Relaxed crystal structures

Sc2Zr8O19 (P-4m2), relaxed in r2SCAN+rVV10:
{"group": "P-4m2", "cell": {"a": 3.59, "c": 25.395}, "sites": [["Sc", "2g", 0, 0.5, 0.4479], ["Zr", "2g", 0, 0.5, 0.0501], ["Zr", "2g", 0, 0.5, 0.252], ["Zr", "2g", 0, 0.5, 0.6458], ["Zr", "2g", 0, 0.5, 0.8494], ["O", "1a", 0, 0, 0], ["O", "1b", 0.5, 0.5, 0], ["O", "1c", 0.5, 0.5, 0.5], ["O", "2e", 0, 0, 0.1046], ["O", "2e", 0, 0, 0.2088], ["O", "2e", 0, 0, 0.3127], ["O", "2e", 0, 0, 0.4169], ["O", "2f", 0.5, 0.5, 0.0965], ["O", "2f", 0.5, 0.5, 0.1943], ["O", "2f", 0.5, 0.5, 0.2939], ["O", "2f", 0.5, 0.5, 0.3945]]}

CsScO2 (P63/mmc), relaxed in r2SCAN+rVV10:
{"group": "P6_3/mmc", "cell": {"a": 3.322, "c": 13.333}, "sites": [["Cs", "2c", "1/3", "2/3", 0.25], ["Sc", "2a", 0, 0, 0], ["O", "4f", "1/3", "2/3", 0.5784]]}

RbScO2 (P63/mmc), relaxed in r2SCAN+rVV10:
{"group": "P6_3/mmc", "cell": {"a": 3.238, "c": 12.73}, "sites": [["Rb", "2c", "1/3", "2/3", 0.25], ["Sc", "2a", 0, 0, 0], ["O", "4f", "1/3", "2/3", 0.5844]]}

Rb2ScHfO3N (Pmm2), relaxed in r2SCAN+rVV10:
{"group": "Pmm2", "cell": {"a": 3.263, "b": 12.933, "c": 5.649}, "sites": [["Rb", "1a", 0, 0, 0.667], ["Rb", "1c", 0.5, 0, 0.1792], ["Rb", "1b", 0, 0.5, 0.3431], ["Rb", "1d", 0.5, 0.5, 0.8418], ["Hf", "2g", 0, 0.2468, -0.0014], ["Sc", "2h", 0.5, 0.2506, 0.5121], ["O", "2g", 0, 0.1719, 0.3361], ["N", "2h", 0.5, 0.1691, 0.8455], ["O", "2g", 0, 0.3372, 0.6786], ["O", "2h", 0.5, 0.3389, 0.174]]}

RbLiSc2O4 (P63/mmc), relaxed in r2SCAN+rVV10:
{"group": "P6_3/mmc", "cell": {"a": 3.168, "c": 22.429}, "sites": [["Li", "2a", 0, 0, 0], ["Rb", "2c", "1/3", "2/3", 0.25], ["Sc", "4f", "1/3", "2/3", 0.6069], ["O", "4f", "1/3", "2/3", 0.0582], ["O", "4e", 0, 0, 0.1558]]}

Rb3MgScHfO6 (P-6c2), relaxed in r2SCAN+rVV10:
{"group": "P-6c2", "cell": {"a": 5.593, "c": 12.739}, "sites": [["Hf", "2a", 0, 0, 0], ["Sc", "2c", "1/3", "2/3", 0], ["Mg", "2e", "2/3", "1/3", 0], ["Rb", "6k", 0.6636, 0.0033, 0.25], ["O", "12l", 0.322, 0.9942, 0.0849]]}

RbLiScHfO3N (Pmma), relaxed in r2SCAN+rVV10:
{"group": "Pmma", "cell": {"a": 22.763, "b": 3.208, "c": 5.549}, "sites": [["Li", "2a", 0, 0, 0], ["Li", "2d", 0, 0.5, 0.5], ["Rb", "2e", 0.25, 0, 0.3312], ["Rb", "2f", 0.25, 0.5, 0.8296], ["Hf", "4j", 0.1053, 0.5, 0.1733], ["Sc", "4i", 0.1072, 0, 0.6608], ["N", "4i", 0.0603, 0, 0.3272], ["O", "4j", 0.062, 0.5, 0.8364], ["O", "4i", 0.1583, 0, -0.0019], ["O", "4j", 0.1573, 0.5, 0.495]]}

RbLi2Sc3O6 (P63/mmc), relaxed in r2SCAN+rVV10:
{"group": "P6_3/mmc", "cell": {"a": 3.143, "c": 32.129}, "sites": [["Rb", "2b", 0, 0, 0.25], ["Li", "4f", "1/3", "2/3", 0.5749], ["Sc", "2a", 0, 0, 0], ["Sc", "4f", "1/3", "2/3", 0.1498], ["O", "4f", "1/3", "2/3", 0.0344], ["O", "4e", 0, 0, 0.1155], ["O", "4f", "1/3", "2/3", 0.6842]]}

RbLi2Sc3O6 (P-3m1), relaxed in r2SCAN+rVV10:
{"group": "P-3m1", "cell": {"a": 3.143, "c": 16.073}, "sites": [["Rb", "1b", 0, 0, 0.5], ["Li", "2d", "1/3", "2/3", 0.8503], ["Sc", "1a", 0, 0, 0], ["Sc", "2d", "1/3", "2/3", 0.2994], ["O", "2d", "1/3", "2/3", 0.0687], ["O", "2c", 0, 0, 0.2308], ["O", "2d", "1/3", "2/3", 0.6319]]}

RbLi2Sc3O6 (P2/m), relaxed in r2SCAN+rVV10:
{"group": "P2/m", "cell": {"a": 16.657, "b": 3.143, "c": 5.517, "beta": 93.62}, "sites": [["Sc", "1a", 0, 0, 0], ["Sc", "1f", 0, 0.5, 0.5], ["Rb", "1g", 0.5, 0, 0.5], ["Rb", "1e", 0.5, 0.5, 0], ["O", "2m", 0.0656, 0, 0.6723], ["O", "2n", 0.0658, 0.5, 0.1858], ["Li", "2m", 0.1339, 0, 0.3369], ["Li", "2m", 0.173, 0, 0.7893], ["O", "2m", 0.2416, 0, 0.4577], ["O", "2n", 0.2403, 0.5, 0.9381], ["Sc", "2m", 0.3053, 0, 0.1292], ["Sc", "2n", 0.3077, 0.5, 0.6271], ["O", "2m", 0.3733, 0, 0.81], ["O", "2n", 0.3718, 0.5, 0.304]]}

RbLi2Sc3O6 (R3m), relaxed in r2SCAN+rVV10:
{"group": "R3m", "cell": {"a": 3.14, "c": 48.343}, "sites": [["Rb", "3a", 0, 0, 0.1665], ["Li", "3a", 0, 0, 0.3834], ["Li", "3a", 0, 0, 0.6171], ["Sc", "3a", 0, 0, 0.0004], ["Sc", "3a", 0, 0, 0.7667], ["Sc", "3a", 0, 0, 0.2341], ["O", "3a", 0, 0, 0.69], ["O", "3a", 0, 0, 0.311], ["O", "3a", 0, 0, 0.0773], ["O", "3a", 0, 0, 0.9237], ["O", "3a", 0, 0, 0.4563], ["O", "3a", 0, 0, 0.5446]]}
